Relaxed structures: Pm-3m ScRh3(111) on P-6m2 WN(0001)

1 cell of ScRh3(111) on 4 of WN(0001), with [1-10] along [11-20]; the film is strained by +3.4% and +3.4% in the plane and −2.1% along its normal. The learned potential PET-MAD placed the film on the substrate, for up to three pairs of terminations. DFT then relaxed up to 6 Å on each side of the interface, with the rest of the substrate held and the rest of the film rigid, and the same atoms of each slab alone.

The interface (16 N, 18 Rh, 6 Sc and 16 W atoms), relaxed in r2SCAN+rVV10:
56
Lattice="5.6898 0 0 -2.8449 4.9275 0 0 0 36" pbc="T T F"
N 0.006 1.647 6.546
N 2.851 1.647 6.546
N -1.416 4.111 6.546
N 1.429 4.111 6.546
W 0.005 0.004 7.675
W 2.85 0.004 7.675
W -1.417 2.468 7.675
W 1.428 2.468 7.675
N 0.002 1.645 9.213
N 2.847 1.645 9.213
N -1.42 4.109 9.213
N 1.425 4.109 9.213
W 0.001 0.002 10.584
W 2.846 0.002 10.584
W -1.421 2.466 10.584
W 1.424 2.466 10.584
N -0.002 1.645 12.025
N 2.841 1.644 12.021
N -1.424 4.112 12.021
N 1.423 4.108 12.024
W 0.03 0.012 13.457
W 2.818 0.016 13.459
W 1.427 2.433 13.458
W -1.417 2.461 13.476
N 1.427 4.104 14.847
N -0.006 1.646 14.872
N 2.861 1.643 14.871
N -1.415 4.091 14.871
W 1.422 2.477 16.283
W 0.017 4.918 16.287
W 2.833 4.921 16.283
W 4.266 2.463 16.384
Rh 0.026 1.626 18.398
Rh 2.82 1.624 18.392
Rh -1.42 4.134 18.392
Sc 1.423 4.104 18.81
Sc 4.253 2.468 20.713
Rh 0.03 0.03 20.76
Rh 2.801 0.022 20.762
Rh 1.408 2.417 20.759
Rh 4.265 0.834 22.938
Rh -0.015 3.274 22.938
Rh 2.84 3.284 22.938
Sc 1.418 0.82 22.961
Rh -0.01 1.644 25.142
Rh 2.835 1.644 25.142
Rh -1.432 4.107 25.14
Sc 1.413 4.107 25.141
Rh 0.014 0.016 27.343
Rh 2.809 0.015 27.342
Rh 1.411 2.437 27.344
Sc 4.254 2.466 27.309
Rh 4.258 0.821 29.437
Rh -0.012 3.286 29.439
Rh 2.838 3.287 29.439
Sc 1.414 0.822 29.507

The strained slab of Pm-3m ScRh3(111) alone (18 Rh and 6 Sc atoms), relaxed in r2SCAN+rVV10:
24
Lattice="5.6898 0 0 -2.8449 4.9275 0 0 0 24" pbc="T T F"
Rh -0.012 1.639 6.588
Rh 2.855 1.642 6.588
Rh -1.426 4.082 6.588
Sc 1.419 4.098 6.558
Rh 1.425 2.479 8.7
Sc 4.271 2.452 8.711
Rh 0.026 4.902 8.699
Rh 2.824 4.902 8.7
Sc 1.424 0.811 10.914
Rh 4.272 0.815 10.885
Rh -0.002 3.269 10.884
Rh 2.853 3.27 10.884
Rh -0.004 1.635 13.099
Rh 2.841 1.634 13.099
Rh -1.426 4.097 13.097
Sc 1.419 4.098 13.098
Rh 0.021 0.006 15.301
Rh 2.816 0.005 15.299
Rh 1.417 2.427 15.301
Sc 4.26 2.457 15.267
Rh 4.265 0.811 17.394
Rh -0.005 3.276 17.397
Rh 2.844 3.277 17.397
Sc 1.42 0.813 17.465
